Relaxed structures from a DFT study of AlMe2Cl adsorbed on hydroxylated monoclinic HfO2(-111), with 2.3 terminal OH and 2.3 bridging OH per nm²

They can include metastable forms and reference structures, such as a clean host or a free molecule. Learned potentials proposed many of the starting structures, and made any amorphous part.

A slab (AlC2ClH18Hf36O78), relaxed in r2SCAN+rVV10 with the first 45 atoms held:
136
Lattice="11.8704 0 0 -4.9449 11.0328 0 0 0 32" pbc="T T F"
H 5.751 0.775 5.004
H 0.148 4.439 5
H 6.411 8.122 5.001
O 6.536 0.742 5.556
O 0.933 4.409 5.553
O 7.196 8.091 5.554
H 7.313 2.317 5.789
H 1.708 5.995 5.787
H -3.897 9.674 5.787
O 7.827 3.063 6.194
O 2.221 6.74 6.193
O -3.384 10.418 6.194
O 10.59 0.437 6.717
O 4.985 4.115 6.717
O -0.62 7.793 6.717
O 4.18 0.523 6.891
O -1.425 4.201 6.891
O 4.84 7.878 6.891
O 1.743 1.992 7.309
Hf 9.5 2.307 7.263
O 8.008 5.67 7.308
Hf 3.895 5.984 7.263
O 2.403 9.348 7.307
Hf -1.71 9.662 7.263
Hf 6.26 0.164 7.485
O 8.253 0.694 7.528
Hf 3.756 2.563 7.468
Hf 0.655 3.841 7.484
O 2.648 4.372 7.528
Hf -1.849 6.241 7.467
Hf 6.92 7.519 7.484
O -2.957 8.05 7.527
Hf 4.416 9.918 7.467
Hf 0.508 0.409 7.787
Hf 6.774 4.087 7.787
Hf 1.168 7.764 7.787
O 5.817 2.115 8.188
O 0.213 5.793 8.187
O 6.478 9.47 8.187
O -0.555 2.245 8.378
O 5.71 5.923 8.378
O 0.104 9.6 8.378
O 8.502 3.201 8.729
O 2.897 6.879 8.728
O -2.708 10.556 8.728
O 3.706 2.763 9.438
O -1.905 6.452 9.43
O 4.357 10.13 9.44
O 6.624 0.158 9.803
O 1.009 3.822 9.786
O 7.268 7.509 9.786
O 0.201 0.304 9.943
O 6.474 3.968 9.947
O 0.864 7.655 9.935
Hf 5.496 1.974 10.297
Hf -0.114 5.656 10.291
Hf 6.138 9.342 10.319
Hf 5.999 5.958 10.542
Hf 0.394 9.638 10.538
O 4.224 0.417 10.613
Hf -0.272 2.283 10.565
O -1.387 4.096 10.591
O 4.88 7.761 10.614
O 9.622 1.685 10.699
O 4.023 5.345 10.672
Hf 2.906 7.154 10.745
O -1.581 9.044 10.676
Hf -2.707 10.852 10.747
Hf 8.52 3.507 10.751
Hf 8.39 0.098 11.017
Hf 2.754 3.79 10.987
Hf -2.853 7.485 10.975
O 8.034 5.487 11.34
O 2.432 9.133 11.347
O 1.768 1.796 11.353
O 1.623 5.619 11.498
O -3.976 9.312 11.498
O 7.245 1.948 11.552
O -1.05 6.693 11.84
O 4.561 2.984 11.863
O 5.19 10.331 11.887
O -0.27 2.602 12.586
O 5.981 6.21 12.573
O 0.398 9.915 12.571
O 8.807 3.579 12.916
O 3.181 7.164 12.899
O -2.401 10.873 12.91
O 2.438 3.668 13.08
O -3.18 7.36 13.066
O 3.056 10.977 13.126
Hf 1.453 1.692 13.498
Hf 7.733 5.382 13.499
Hf 2.149 9.004 13.467
Hf 7.614 1.944 13.727
O 5.624 1.376 13.835
Hf 4.5 3.21 13.822
O -0.012 5.091 13.764
Hf 1.983 5.594 13.813
Hf -1.113 6.908 13.798
O 6.25 8.74 13.777
Hf -3.642 9.287 13.811
O 0.241 0.1 13.946
Hf 5.135 10.558 13.932
O 6.527 3.761 14.02
Hf 4.999 7.134 14.047
O 0.908 7.458 14.049
Hf -0.631 10.829 14.001
Hf -1.271 3.503 14.099
O 9.651 1.596 14.251
O 4.065 5.233 14.417
O -1.536 8.942 14.425
O -2.346 5.402 14.545
O 3.881 8.925 14.543
O 3.26 1.666 14.552
O 0.466 2.718 15.075
O 6.682 6.384 15.098
O 1.02 10.019 15.157
H 0.973 3.454 15.507
H 7.196 7.133 15.505
O 1.714 5.019 15.747
O 7.986 8.655 15.721
H 6.835 0.528 15.809
O 7.486 1.252 15.761
H 0.788 9.304 15.761
H 9.027 3.722 16.157
H 2.505 4.981 16.292
H -3.108 8.626 16.284
H -1.236 2.952 16.532
Cl 5.296 10.726 16.606
C 9.595 3.094 16.86
Al 8.732 1.329 17.079
H 9.661 3.709 17.762
H 2.466 10.855 18.687
C 7.911 0.793 18.767
H 7.161 1.514 19.109
H 8.648 0.696 19.569

A slab (AlC2ClH18Hf36O78), relaxed in r2SCAN+rVV10 with the first 45 atoms held:
136
Lattice="11.8704 0 0 -4.9449 11.0328 0 0 0 32" pbc="T T F"
H 5.751 0.775 5.004
H 0.148 4.439 5
H 6.411 8.122 5.001
O 6.536 0.742 5.556
O 0.933 4.409 5.553
O 7.196 8.091 5.554
H 7.313 2.317 5.789
H 1.708 5.995 5.787
H -3.897 9.674 5.787
O 7.827 3.063 6.194
O 2.221 6.74 6.193
O -3.384 10.418 6.194
O 10.59 0.437 6.717
O 4.985 4.115 6.717
O -0.62 7.793 6.717
O 4.18 0.523 6.891
O -1.425 4.201 6.891
O 4.84 7.878 6.891
O 1.743 1.992 7.309
Hf 9.5 2.307 7.263
O 8.008 5.67 7.308
Hf 3.895 5.984 7.263
O 2.403 9.348 7.307
Hf -1.71 9.662 7.263
Hf 6.26 0.164 7.485
O 8.253 0.694 7.528
Hf 3.756 2.563 7.468
Hf 0.655 3.841 7.484
O 2.648 4.372 7.528
Hf -1.849 6.241 7.467
Hf 6.92 7.519 7.484
O -2.957 8.05 7.527
Hf 4.416 9.918 7.467
Hf 0.508 0.409 7.787
Hf 6.774 4.087 7.787
Hf 1.168 7.764 7.787
O 5.817 2.115 8.188
O 0.213 5.793 8.187
O 6.478 9.47 8.187
O -0.555 2.245 8.378
O 5.71 5.923 8.378
O 0.104 9.6 8.378
O 8.502 3.201 8.729
O 2.897 6.879 8.728
O -2.708 10.556 8.728
O 3.698 2.775 9.436
O -1.903 6.436 9.434
O 4.363 10.123 9.434
O 6.609 0.149 9.79
O 1.016 3.828 9.793
O 7.276 7.519 9.792
O 0.205 0.29 9.94
O 6.466 3.982 9.944
O 0.863 7.651 9.939
Hf 5.484 1.991 10.31
Hf -0.102 5.647 10.293
Hf 6.144 9.334 10.291
Hf -0.265 2.278 10.546
Hf 0.387 9.632 10.544
O 4.22 0.409 10.6
O -1.375 4.089 10.615
Hf 5.994 5.964 10.574
O 4.876 7.775 10.592
O 9.63 1.677 10.673
O 4.027 5.365 10.708
O -1.6 9.031 10.673
Hf -2.692 10.859 10.741
Hf 8.511 3.495 10.751
Hf 2.909 7.179 10.754
Hf 8.357 0.123 10.977
Hf 2.773 3.785 11.009
Hf -2.845 7.454 10.975
O 1.764 1.789 11.347
O 8.037 5.472 11.343
O 2.416 9.158 11.345
O 7.24 1.954 11.493
O 1.641 5.63 11.515
O -3.985 9.303 11.548
O -1.05 6.678 11.842
O 4.53 2.972 11.87
O 5.219 10.344 11.859
O -0.29 2.516 12.577
O 6.029 6.322 12.589
O 0.349 9.875 12.581
O 8.822 3.527 12.913
O 3.191 7.255 12.937
O -2.404 10.872 12.89
O 2.394 3.626 13.097
O -3.166 7.336 13.081
O 3.075 11.03 13.056
Hf 1.469 1.682 13.51
Hf 7.721 5.358 13.498
Hf 2.117 9.057 13.5
O -0.015 5.069 13.733
Hf -3.612 9.296 13.697
O 5.593 1.375 13.758
Hf 7.583 1.924 13.79
Hf 1.991 5.607 13.776
Hf -1.105 6.875 13.802
Hf 5.154 10.591 13.816
Hf 4.477 3.201 13.886
O 6.512 3.756 13.894
O 6.283 8.757 13.883
O 0.269 0.075 14.042
Hf -1.26 3.467 14.035
O 0.892 7.452 14.014
Hf 4.97 7.176 14.112
Hf -0.606 10.831 14.055
O 4.063 5.245 14.203
O 9.67 1.566 14.402
O -1.62 8.938 14.454
O 3.91 9.092 14.538
O 3.238 1.608 14.573
O -2.344 5.348 14.578
O 0.417 2.714 15.095
O 6.671 6.243 15.114
O 1.065 10.066 15.104
H 0.946 3.466 15.479
H 1.586 10.815 15.504
O 7.328 1.31 15.709
O 1.768 4.974 15.692
H 7.52 7.609 15.685
O 8.009 8.473 15.793
H 3.397 7.186 16.132
H 2.562 4.827 16.218
H -3.005 8.282 16.194
H 8.112 1.278 16.263
Cl 4.927 3.642 16.59
Al 5.841 5.707 16.604
C 4.324 7.05 16.701
H 4.651 8.048 17.007
H 3.94 6.579 17.619
H 7.912 5.19 18.008
C 7.018 5.806 18.152
H 7.359 6.827 18.347
H 6.536 5.451 19.067

A slab (AlC2ClH18Hf36O78), relaxed in r2SCAN+rVV10 with the first 45 atoms held:
136
Lattice="11.8704 0 0 -4.9449 11.0328 0 0 0 32" pbc="T T F"
H 5.751 0.775 5.004
H 0.148 4.439 5
H 6.411 8.122 5.001
O 6.536 0.742 5.556
O 0.933 4.409 5.553
O 7.196 8.091 5.554
H 7.313 2.317 5.789
H 1.708 5.995 5.787
H -3.897 9.674 5.787
O 7.827 3.063 6.194
O 2.221 6.74 6.193
O -3.384 10.418 6.194
O 10.59 0.437 6.717
O 4.985 4.115 6.717
O -0.62 7.793 6.717
O 4.18 0.523 6.891
O -1.425 4.201 6.891
O 4.84 7.878 6.891
O 1.743 1.992 7.309
Hf 9.5 2.307 7.263
O 8.008 5.67 7.308
Hf 3.895 5.984 7.263
O 2.403 9.348 7.307
Hf -1.71 9.662 7.263
Hf 6.26 0.164 7.485
O 8.253 0.694 7.528
Hf 3.756 2.563 7.468
Hf 0.655 3.841 7.484
O 2.648 4.372 7.528
Hf -1.849 6.241 7.467
Hf 6.92 7.519 7.484
O -2.957 8.05 7.527
Hf 4.416 9.918 7.467
Hf 0.508 0.409 7.787
Hf 6.774 4.087 7.787
Hf 1.168 7.764 7.787
O 5.817 2.115 8.188
O 0.213 5.793 8.187
O 6.478 9.47 8.187
O -0.555 2.245 8.378
O 5.71 5.923 8.378
O 0.104 9.6 8.378
O 8.502 3.201 8.729
O 2.897 6.879 8.728
O -2.708 10.556 8.728
O 3.7 2.77 9.433
O -1.902 6.449 9.432
O 4.362 10.123 9.438
O 6.616 0.142 9.792
O 1.012 3.826 9.783
O 7.271 7.52 9.795
O 0.207 0.294 9.943
O 6.467 3.981 9.943
O 0.863 7.654 9.938
Hf 5.494 1.979 10.294
Hf -0.11 5.653 10.293
Hf 6.143 9.337 10.304
Hf -0.266 2.277 10.542
Hf 0.39 9.631 10.545
O 4.223 0.412 10.607
O -1.38 4.09 10.6
Hf 5.993 5.968 10.576
O 4.878 7.769 10.606
O 9.632 1.675 10.682
Hf 8.512 3.492 10.74
O 4.027 5.359 10.693
O -1.595 9.037 10.671
Hf -2.695 10.854 10.747
Hf 2.909 7.168 10.76
Hf 8.367 0.114 10.995
Hf 2.757 3.797 10.984
Hf -2.848 7.472 10.978
O 1.779 1.793 11.348
O 8.039 5.479 11.322
O 2.421 9.141 11.36
O 7.239 1.951 11.495
O 1.633 5.628 11.5
O -3.983 9.308 11.542
O 4.547 2.998 11.843
O -1.056 6.68 11.844
O 5.206 10.329 11.878
O -0.258 2.563 12.561
O 6.013 6.278 12.612
O 0.346 9.873 12.58
O 8.811 3.534 12.891
O 3.213 7.182 12.948
O -2.393 10.874 12.911
O 2.428 3.659 13.08
O -3.17 7.343 13.082
O 3.067 11.023 13.075
Hf 1.477 1.689 13.498
Hf 7.758 5.34 13.458
Hf 2.118 9.028 13.498
O 5.59 1.378 13.742
O 0.002 5.073 13.73
Hf 7.591 1.927 13.789
Hf 4.495 3.207 13.806
Hf 1.997 5.6 13.812
Hf -1.105 6.879 13.807
Hf -3.618 9.296 13.755
O 0.25 0.107 13.934
O 6.277 8.761 13.917
Hf 5.14 10.586 13.855
Hf -1.254 3.477 14.019
O 6.513 3.751 13.963
O 0.894 7.448 14.006
Hf -0.599 10.826 14.048
Hf 4.991 7.154 14.162
O 9.661 1.598 14.347
O 4.071 5.215 14.409
O -1.61 8.917 14.458
O 3.888 9.04 14.499
O 3.259 1.657 14.573
O -2.325 5.325 14.558
O 6.796 6.28 15.03
O 0.412 2.706 15.093
O 1.07 10.063 15.1
H 0.928 3.447 15.507
H 1.591 10.808 15.499
O 7.327 1.341 15.72
O 1.698 5.019 15.734
H 6.766 5.958 15.934
O -3.872 9.048 15.896
H 10.973 0.559 16.284
H 8.118 1.282 16.264
H 2.467 5.019 16.31
H -3.018 8.839 16.292
H 4.554 10.55 16.317
Cl 4.985 7.478 16.846
C 5.535 10.746 16.772
Al 6.609 9.125 17.082
H 10.215 0.076 17.773
C 7.398 8.745 18.826
H 7.915 7.78 18.854
H -3.742 9.505 19.122
H 6.639 8.713 19.612
